Relaxed surfaces of Ba3AlO5 (I4/mcm)

Miller indices refer to the conventional cell with roughly a = 7.3 Å, c = 11.8 Å. A slab's termination, or an adsorbate's site, needn't be the most stable one. Unless it was free, the lattice is the bulk crystal's, which may come from another functional.

A (001) slab (4 Al, 12 Ba and 20 O atoms, net moment 4 μB), relaxed in r2SCAN:
36
Lattice="7.2295 0 0 0 7.2295 0 0 0 27.4614" pbc="T T F"
Ba 2.39 1.671 8.093
Ba 4.839 5.558 8.093
O 3.615 3.615 8.169
O 4.525 0.723 9.517
O 2.705 6.506 9.517
O 0.9 2.408 9.829
O 6.329 4.821 9.829
Al 0 3.615 10.754
Ba 0 0 10.877
Al 3.615 0 10.865
Ba 3.615 3.615 10.908
O 2.74 1.062 11.921
O 6.15 2.717 11.875
O 1.08 4.513 11.875
O 4.49 6.168 11.921
O 0 0 13.544
Ba 1.269 2.339 13.674
Ba 5.96 4.89 13.674
Ba 4.884 1.275 13.787
Ba 2.345 5.954 13.787
O 3.615 3.615 13.917
O 6.354 2.553 15.54
O 0.875 4.677 15.54
O 2.535 0.898 15.587
O 4.694 6.331 15.587
Ba 0 0 16.554
Al 0 3.615 16.597
Ba 3.615 3.615 16.584
Al 3.615 0 16.707
O 4.515 1.206 17.632
O 2.714 6.023 17.632
O 0.91 2.892 17.944
O 6.319 4.338 17.944
O 0 0 19.292
Ba 6.005 1.943 19.368
Ba 1.225 5.286 19.368

A (101) slab (8 Al, 24 Ba and 40 O atoms, net moment 7.9 μB), relaxed in r2SCAN:
72
Lattice="7.7543 0 0 -1.0142 12.7919 0 0 0 28.089" pbc="T T F"
O -0.879 12.697 8.038
O 6.549 7.054 8.564
O 3.439 0.57 8.783
Ba 0.619 2.138 9.001
Ba 3.979 8.66 9.048
O 1.286 8.649 9.251
O 5.73 2.355 9.356
O 2.995 3.495 9.415
Al 4.015 2.074 9.52
Al -0.429 8.37 9.469
O 6.309 9.795 9.605
Ba 0.903 11.37 9.634
Ba 5.502 4.959 9.752
Ba 4.946 12.236 9.841
Ba 1.616 5.734 9.92
O 3.389 10.386 10.822
O 0.06 4.026 10.87
O 3.881 6.952 10.862
O -0.542 7.322 10.913
O 0.558 0.695 11.058
O 3.86 1.176 11.061
Ba 1.765 8.7 12.1
Ba 6.184 2.265 12.161
O 4.676 4.503 12.243
O 0.273 10.908 12.255
Al 3.841 6.061 12.417
Ba 5.592 9.376 12.517
Al -0.55 12.461 12.503
Ba 2.178 2.908 12.559
O 2.096 5.881 12.642
O 5.453 12.275 12.687
Ba 7.283 5.717 13.023
Ba 2.858 12.133 12.972
O 4.656 6.822 13.782
O 1.274 0.36 13.913
O 0.023 8.177 13.987
O 4.361 1.771 14.102
O 3.11 9.588 14.176
O 7.483 3.125 14.307
Ba 4.856 4.23 15.066
Ba 0.512 10.606 15.117
O 2.288 4.066 15.447
O 5.672 10.464 15.402
Ba 2.206 7.04 15.53
Ba 6.546 0.571 15.572
Al 3.92 10.278 15.586
Al 0.543 3.886 15.672
O -0.292 5.444 15.846
O 3.097 11.831 15.834
Ba 5.955 7.683 15.928
Ba 2.62 1.248 15.989
O 0.525 8.771 17.028
O 3.826 9.253 17.031
O 4.926 2.625 17.176
O 0.503 2.996 17.227
O 4.324 5.922 17.219
O -0.019 12.354 17.266
Ba 2.769 4.214 18.169
Ba 6.178 10.503 18.248
Ba 6.636 4.989 18.337
O 5.83 0.153 18.484
Ba 2.467 11.37 18.455
Al 4.813 1.578 18.62
Al 0.369 7.873 18.569
O 1.389 6.452 18.674
O 6.408 7.592 18.732
O 3.099 1.298 18.838
Ba 0.406 1.288 19.041
Ba 3.765 7.809 19.088
O 0.946 9.377 19.306
O 5.59 2.893 19.525
O 4.249 10.042 20.051

A (112) slab (6 Al, 18 Ba and 30 O atoms, net moment 6 μB), relaxed in r2SCAN:
54
Lattice="7.7543 0 0 0 10.224 0 0 0 27.3316" pbc="T T F"
Ba 6.805 4.336 7.963
Ba 1.345 0.102 8.287
O 0.852 2.611 8.259
O 3.895 0.093 9.341
O 7.243 6.289 9.264
Ba 4.936 7.815 9.255
O 4.527 5.102 9.384
O 2.145 7.964 9.428
O 7.216 9.075 9.376
Al 0.426 7.666 9.858
Al 0.525 2.646 9.997
O 6.53 2.965 10.104
Ba 3.936 2.607 10.35
O 1.123 1.134 10.684
O 1.424 3.885 10.852
Ba 2.713 5.905 11.631
O 0.545 7.558 11.618
Ba 6.664 0.004 11.783
Ba 2.688 9.471 11.788
Ba 6.652 5.137 11.852
O 5.021 7.75 11.909
O 4.176 1.223 12.746
O 4.137 3.946 12.863
Ba 1.546 2.542 13.15
O 6.691 2.587 13.431
Al 4.943 2.559 13.64
O 1.014 0 13.666
O 1.014 5.112 13.666
Al 4.84 7.666 13.692
O 3.091 7.637 13.901
Ba 0.483 7.682 14.182
O 5.646 6.278 14.468
O 5.606 9.001 14.586
O 4.761 2.474 15.423
Ba 7.095 0.753 15.543
Ba 3.131 5.087 15.48
Ba 3.119 10.22 15.549
O 1.483 2.666 15.714
Ba 7.07 4.319 15.701
O 0.604 6.339 16.48
O 0.905 9.09 16.648
Ba 5.846 7.617 16.981
O 3.253 7.259 17.227
Al 1.503 7.578 17.334
Al 1.602 2.558 17.473
O 7.638 2.26 17.903
O 5.256 5.122 17.947
O 2.567 1.149 17.956
O 5.888 10.131 17.99
Ba 4.847 2.409 18.076
O 2.54 3.935 18.067
Ba 0.683 10.122 19.045
O 1.176 7.613 19.073
Ba 2.978 5.888 19.369

A (110) slab (6 Al, 18 Ba and 30 O atoms, net moment 6 μB), relaxed in r2SCAN with the first 21 atoms held:
54
Lattice="7.7543 0 0 -1.0142 7.6877 0 0 0 31.136" pbc="T T F"
O 6.415 4.574 13.012
O 3.695 6.958 13.012
Ba 1.685 1.922 13.446
O 0 0 14.193
Ba 5.562 1.922 14.193
O 3.37 3.844 14.193
Ba 1.178 5.766 14.193
Ba 5.055 5.766 14.94
O 3.045 0.73 15.374
O 0.325 3.114 15.374
Al 3.877 0 16.749
O 5.616 0.304 16.749
Ba 0.492 0.562 16.749
Ba 2.878 3.282 16.749
O 5.509 3.54 16.749
Al -0.507 3.844 16.749
O -0.433 5.607 16.749
O 2.789 5.924 16.749
O 3.045 0.73 18.124
O 0.325 3.114 18.124
Ba 5.055 5.766 18.558
O -0.353 3.709 8.376
Ba 5.211 5.629 8.423
O 3.476 3.779 8.971
O -0.936 7.592 8.971
Ba 5.598 1.94 9.449
Ba 1.164 5.728 9.449
Ba 1.598 1.998 9.684
O 3.602 7.04 10.117
O 6.391 4.595 10.324
O 7.189 2.071 11.544
O 1.243 4.134 11.544
Al 3.862 0.013 11.627
O 3.955 1.782 11.59
O 1.106 7.377 11.59
Al -0.49 3.829 11.678
Ba 3.869 4.411 11.691
Ba 6.243 7.119 11.691
Ba 5.64 1.994 19.127
Ba 1.117 5.679 19.127
O 3.421 3.964 19.324
O 6.628 7.622 19.324
Ba 1.691 1.917 20.001
O 6.409 4.579 20.614
O 4.089 6.613 21.1
O 4.14 1.689 21.341
O 1.223 7.207 21.341
Al 3.852 0.022 21.396
O 7.365 2.073 21.788
O 1.264 3.959 21.788
Al -0.456 3.799 21.916
Ba 3.859 4.154 21.982
Ba 6.496 7.162 21.982
O 6.284 4.688 23.031

A (114) slab (10 Al, 30 Ba and 50 O atoms, net moment 6 μB), relaxed in r2SCAN with the first 32 atoms held:
90
Lattice="10.224 0 0 5.112 11.7698 0 0 0 28.4623" pbc="T T F"
O 6.293 8.893 12.003
O 9.043 8.893 12.003
O 7.668 1.466 12.075
Ba 2.556 5.128 12.069
O 12.78 7.699 12.685
Ba 5.859 3.557 12.965
Ba 9.477 3.557 12.965
Al 7.668 9.442 12.965
Al 12.78 9.442 12.965
O 7.668 11.184 13.245
Ba 2.556 1.985 13.861
O 7.668 5.647 13.855
O 11.405 9.99 13.926
O 14.155 9.99 13.926
O 5.112 1.336 14.231
O 10.224 1.336 14.231
Ba 5.112 7.221 14.231
Ba 10.224 7.221 14.231
O 3.931 4.453 14.536
O 11.405 4.453 14.536
Ba 7.668 0.688 14.601
O 7.668 8.796 14.607
O 7.668 3.258 15.217
Al 2.556 5.001 15.497
Al 7.668 5.001 15.497
Ba 5.859 10.886 15.497
Ba 9.477 10.886 15.497
O 12.78 6.743 15.778
O 2.556 1.206 16.387
Ba 12.78 9.314 16.394
O 6.293 5.549 16.459
O 9.043 5.549 16.459
O 9.404 4.675 7.871
Ba 4.385 0.557 8.125
O 12.901 7.126 8.507
Ba 10.633 2.761 8.625
O 3.022 2.629 8.85
Al 8.141 4.948 8.911
Ba 12.835 10.813 8.859
O 10.21 10.081 9.041
O 7.051 6.236 9.087
O 5.085 9.924 9.24
Ba 5.009 4.156 9.442
O 2.693 6.129 9.382
O 6.198 1.406 9.485
O 8.99 1.082 9.56
Ba 7.701 9.554 9.643
O 7.763 3.723 10.144
O 2.861 0.22 10.161
Al 7.661 1.912 10.348
Al 2.742 1.96 10.49
Ba 10.967 7.985 10.495
Ba 4.448 8.007 10.579
O 1.217 2.453 11.229
O 12.757 9.995 11.257
O 3.995 2.66 11.498
O 5.031 5.758 11.575
Ba 7.649 6.542 11.599
O 10.201 5.905 11.744
Ba 5.122 11.691 11.723
Ba 10.263 11.609 11.827
Ba 5.073 2.833 16.635
Ba 10.214 2.751 16.739
O 5.135 8.538 16.718
Ba 7.687 7.9 16.863
O 10.305 8.685 16.887
O 6.229 0.013 16.964
O 9.007 0.219 17.233
O 2.579 4.447 17.205
Ba 10.888 6.435 17.883
Al 7.482 0.713 17.973
Ba 4.369 6.457 17.967
Al 2.563 0.761 18.115
O 7.364 2.453 18.301
O 7.573 10.72 18.318
Ba 7.635 4.888 18.819
O 1.234 1.591 18.903
O 4.026 1.267 18.977
Ba 10.327 10.286 19.021
O 12.643 8.313 19.08
O 10.251 4.519 19.223
O 5.126 4.361 19.422
O 8.285 8.206 19.375
O 7.202 0.044 19.612
Ba 2.501 3.63 19.604
Al 7.195 9.495 19.551
Ba 14.927 11.682 19.837
O 12.659 7.317 19.955
Ba 5.839 2.116 20.337
O 5.932 9.767 20.592

A (110) slab (6 Al, 18 Ba and 30 O atoms, net moment 6 μB), relaxed in r2SCAN with the first 21 atoms held:
54
Lattice="7.7543 0 0 -1.0142 7.6877 0 0 0 30.7017" pbc="T T F"
O 6.415 4.574 12.578
O 3.695 6.958 12.578
Ba 1.685 1.922 13.012
O 0 0 13.759
Ba 5.562 1.922 13.759
O 3.37 3.844 13.759
Ba 1.178 5.766 13.759
Ba 5.055 5.766 14.506
O 3.045 0.73 14.94
O 0.325 3.114 14.94
Al 3.877 0 16.315
O 5.616 0.304 16.315
Ba 0.492 0.562 16.315
Ba 2.878 3.282 16.315
O 5.509 3.54 16.315
Al -0.507 3.844 16.315
O -0.433 5.607 16.315
O 2.789 5.924 16.315
O 3.045 0.73 17.69
O 0.325 3.114 17.69
Ba 5.055 5.766 18.124
Ba 5.055 5.766 8.09
O 0.003 0.003 8.587
O 3.367 3.84 8.587
Ba 5.562 1.922 9.11
Ba 1.178 5.766 9.11
Ba 1.685 1.922 9.439
O 6.555 4.451 9.68
O 3.556 7.08 9.68
O 3.954 1.773 11.137
O 7.17 2.071 11.137
O 1.24 4.152 11.137
O 1.116 7.379 11.137
Al 3.865 0.011 11.228
Al -0.495 3.833 11.228
Ba 3.866 4.409 11.319
Ba 6.245 7.123 11.319
Ba 5.562 1.922 18.827
Ba 1.178 5.766 18.827
O 3.426 3.908 18.883
O 6.684 7.624 18.883
Ba 1.685 1.922 19.614
O 6.242 4.725 20.228
O 3.868 6.806 20.228
O 3.969 1.733 21.097
O 7.155 2.111 21.097
O 1.199 4.162 21.097
O 1.157 7.37 21.097
Al 3.86 0.015 21.354
Al -0.49 3.829 21.354
Ba 3.791 4.324 21.653
Ba 6.319 7.208 21.653
O 6.328 4.649 22.594
O 3.782 6.882 22.594

A (100) slab (6 Al, 18 Ba and 30 O atoms, net moment 1.9 μB), relaxed in r2SCAN with the first 24 atoms held:
54
Lattice="7.2295 0 0 0 11.6614 0 0 0 26.6442" pbc="T T F"
O 3.615 0 11.515
Al 0 2.915 11.515
Ba 3.615 2.915 11.515
O 3.615 5.831 11.515
Al 0 8.746 11.515
Ba 3.615 8.746 11.515
O 0.972 1.809 12.487
O 6.257 4.022 12.487
O 6.257 7.639 12.487
O 0.972 9.853 12.487
Ba 5.95 0 12.794
Ba 1.279 5.831 12.794
Ba 2.335 0 13.85
Ba 4.894 5.831 13.85
O 4.587 1.809 14.157
O 2.643 4.022 14.157
O 2.643 7.639 14.157
O 4.587 9.853 14.157
O 0 0 15.129
Ba 0 2.915 15.129
Al 3.615 2.915 15.129
O 0 5.831 15.129
Ba 0 8.746 15.129
Al 3.615 8.746 15.129
Ba 6.071 8.701 8.007
O 0.65 7.051 8.058
O 1.155 9.869 8.452
O 3.768 2.698 8.615
O 2.694 1.914 8.812
O 3.472 7.923 8.835
Al 1.727 8.27 8.839
Ba 2.366 5.347 9.049
Ba 4.796 0.221 9.38
Ba 1.197 11.626 10.287
Ba 5.974 5.846 10.486
O 1.158 7.817 10.537
O 6.096 9.69 10.451
O 6.184 1.8 10.573
O 0.951 4.075 10.567
O 2.569 1.8 16.072
O 4.566 4.075 16.077
O 4.773 7.817 16.107
Ba 2.36 5.846 16.158
O 2.481 9.69 16.193
Ba 4.811 11.626 16.357
Ba 1.181 0.221 17.264
Ba 5.981 5.347 17.596
O 6.309 1.914 17.832
O 7.086 7.923 17.809
Al 5.342 8.27 17.805
O 0.153 2.698 18.029
O 4.77 9.869 18.192
O 4.265 7.051 18.586
Ba 2.456 8.701 18.637

A (103) slab (8 Al, 24 Ba and 40 O atoms, net moment 5.9 μB), relaxed in r2SCAN with the first 27 atoms held:
72
Lattice="7.2295 0 0 -3.6147 12.3123 0 0 0 29.2444" pbc="T T F"
O 3.615 2.339 12.18
O 2.643 5.523 12.521
Ba 5.95 1.212 12.785
O -0.972 9.755 12.759
Ba 0 6.903 13.035
Al 3.615 6.903 13.035
Ba 2.335 0.282 13.286
O -0.972 4.051 13.312
O 2.643 8.283 13.55
O 3.615 11.467 13.891
O 0.972 2.339 14.233
O 4.587 6.571 14.471
Ba 1.279 10.341 14.497
Al 0 3.719 14.747
Ba 3.615 3.719 14.747
O 4.587 0.868 15.024
Ba -2.335 9.41 14.997
O 0.972 5.1 15.262
O 0 8.284 15.603
O -0.972 11.468 15.945
O -0.972 3.387 16.182
Ba 2.335 7.157 16.209
Ba 0 0.536 16.459
Al 3.615 0.536 16.459
Ba -1.279 6.227 16.709
O 2.643 9.996 16.736
O 2.643 1.916 16.973
Ba 2.808 3.705 7.452
O 0.909 4.98 8.025
Ba 1.78 10.281 8.372
O 1.762 1.77 8.537
O 5.015 4.948 8.606
O 6.266 0.136 8.924
Al -0.501 4.545 8.992
O 3.434 8.735 8.971
Al 0.262 1.313 9.429
Ba -1.471 7.761 9.373
O -0.558 2.895 9.719
O -0.734 10.473 9.848
Ba 3.599 0.677 9.91
Ba 2.24 6.692 9.92
O -0.149 5.548 10.475
O 0.87 8.537 10.806
O 0.894 0.797 11.048
Ba 4.809 4.473 11.308
Al 0.075 10.008 11.353
Ba 3.756 10.146 11.42
O 4.56 7.235 11.568
Ba 1.224 3.478 11.74
O 1.151 11.327 11.827
O 3.551 5.065 17.453
O 4.596 8.222 17.688
O 4.529 0.155 17.938
Ba 1.241 3.983 17.961
O -2.257 11.072 18.032
Ba 0.097 9.663 18.067
Al 3.79 9.727 18.061
Ba 5.001 3.032 18.344
O 0.93 7.019 18.484
O -0.048 1.648 19.001
O -1.14 5.202 19.177
Ba 2.246 0.747 19.451
Ba 3.811 6.603 19.669
Al -0.052 6.398 19.85
O 3.33 9.811 19.771
Ba 2.065 12.022 20.144
O 1.47 5.645 20.363
O -0.254 11.089 20.549
O -1.01 7.577 20.691
O 3.353 3.074 20.777
O 4.159 2.093 21.059
Ba -1.843 9.605 21.465
